Relaxed point defects in LuSi (Pnma)

Each is one defect in a periodic cell, named by the atoms that it adds and removes. Nearby atoms may have rearranged, and its site needn't be the most stable one. Unless it was free, the lattice is the bulk crystal's, which may come from another functional.

One Lu vacancy (Lu23Si24), relaxed in r2SCAN:
47
Lattice="-7.6549 0 5.5274 -15.3098 0 0 0 -11.2402 0" pbc="T T T"
Lu -6.29 -10.304 0.619
Lu -13.937 -6.54 0.645
Lu -6.288 -6.548 0.642
Lu -13.937 -2.827 0.645
Lu -6.288 -2.819 0.642
Si -11.822 -8.461 0.698
Si -4.137 -8.434 0.726
Si -4.119 -4.683 0.736
Si -11.822 -0.906 0.698
Si -4.137 -0.933 0.726
Si -11.777 -4.683 0.751
Si -15.564 -8.455 2.031
Si -7.952 -8.433 2.027
Si -15.617 -4.683 2.031
Si -7.968 -4.683 2.027
Si -15.564 -0.912 2.031
Si -7.952 -0.934 2.027
Lu -17.796 -10.304 2.149
Lu -10.097 -10.304 2.117
Lu -17.762 -6.58 2.134
Lu -10.116 -6.579 2.123
Lu -17.762 -2.787 2.134
Lu -10.116 -2.788 2.123
Lu -12.863 -8.436 3.374
Lu -5.203 -8.444 3.421
Lu -12.857 -4.683 3.413
Lu -5.194 -4.683 3.408
Lu -12.863 -0.931 3.374
Lu -5.203 -0.923 3.421
Si -15.015 -10.304 3.49
Si -7.36 -10.304 3.461
Si -15.02 -6.567 3.498
Si -7.347 -6.575 3.512
Si -15.02 -2.8 3.498
Si -7.347 -2.792 3.512
Si -18.841 -10.304 4.801
Si -11.172 -10.304 4.787
Si -18.828 -6.564 4.806
Si -11.178 -6.565 4.791
Si -18.828 -2.803 4.806
Si -11.178 -2.802 4.791
Lu -16.679 -8.449 4.886
Lu -9.001 -8.448 4.9
Lu -16.677 -4.683 4.897
Lu -9.027 -4.683 4.887
Lu -16.679 -0.918 4.886
Lu -9.001 -0.919 4.9

One Si vacancy (Lu24Si23), relaxed in r2SCAN:
47
Lattice="-7.6549 0 5.5274 -15.3098 0 0 0 -11.2402 0" pbc="T T T"
Lu -13.959 -6.578 0.646
Lu -6.289 -6.569 0.633
Lu -13.959 -2.789 0.646
Lu -6.289 -2.797 0.633
Lu -13.967 -10.304 0.661
Lu -6.265 -10.304 0.68
Si -11.78 -8.436 0.722
Si -4.117 -8.427 0.746
Si -11.793 -4.683 0.725
Si -4.132 -4.683 0.73
Si -11.78 -0.931 0.722
Si -4.117 -0.94 0.746
Si -7.961 -8.433 2.04
Si -15.618 -4.683 2.012
Si -7.965 -4.683 2.029
Si -7.961 -0.934 2.04
Lu -17.75 -10.304 2.116
Lu -10.122 -10.304 2.122
Si -15.597 -8.443 2.073
Lu -17.742 -6.564 2.113
Lu -10.114 -6.566 2.118
Lu -17.742 -2.803 2.113
Lu -10.114 -2.801 2.118
Si -15.597 -0.924 2.073
Lu -12.89 -8.413 3.41
Lu -5.198 -8.432 3.409
Lu -12.853 -4.683 3.393
Lu -5.198 -4.683 3.396
Lu -12.89 -0.954 3.41
Lu -5.198 -0.935 3.409
Si -7.347 -10.304 3.511
Si -7.353 -6.557 3.499
Si -15.012 -6.543 3.473
Si -15.012 -2.824 3.473
Si -7.353 -2.81 3.499
Si -18.789 -10.304 4.78
Si -11.22 -10.304 4.779
Si -18.822 -6.559 4.787
Si -11.19 -6.562 4.788
Si -18.822 -2.808 4.787
Si -11.19 -2.805 4.788
Lu -16.639 -8.406 4.874
Lu -9.033 -8.44 4.897
Lu -16.675 -4.683 4.883
Lu -9.038 -4.683 4.874
Lu -16.639 -0.96 4.874
Lu -9.033 -0.927 4.897
